Relaxed crystal structures

TiPd7 (Fm-3m), relaxed in r2SCAN:
{"group": "Fm-3m", "cell": {"a": 7.807}, "sites": [["Ti", "4a", 0, 0, 0], ["Pd", "4b", 0.5, 0.5, 0.5], ["Pd", "24d", 0, 0.25, 0.25]]}
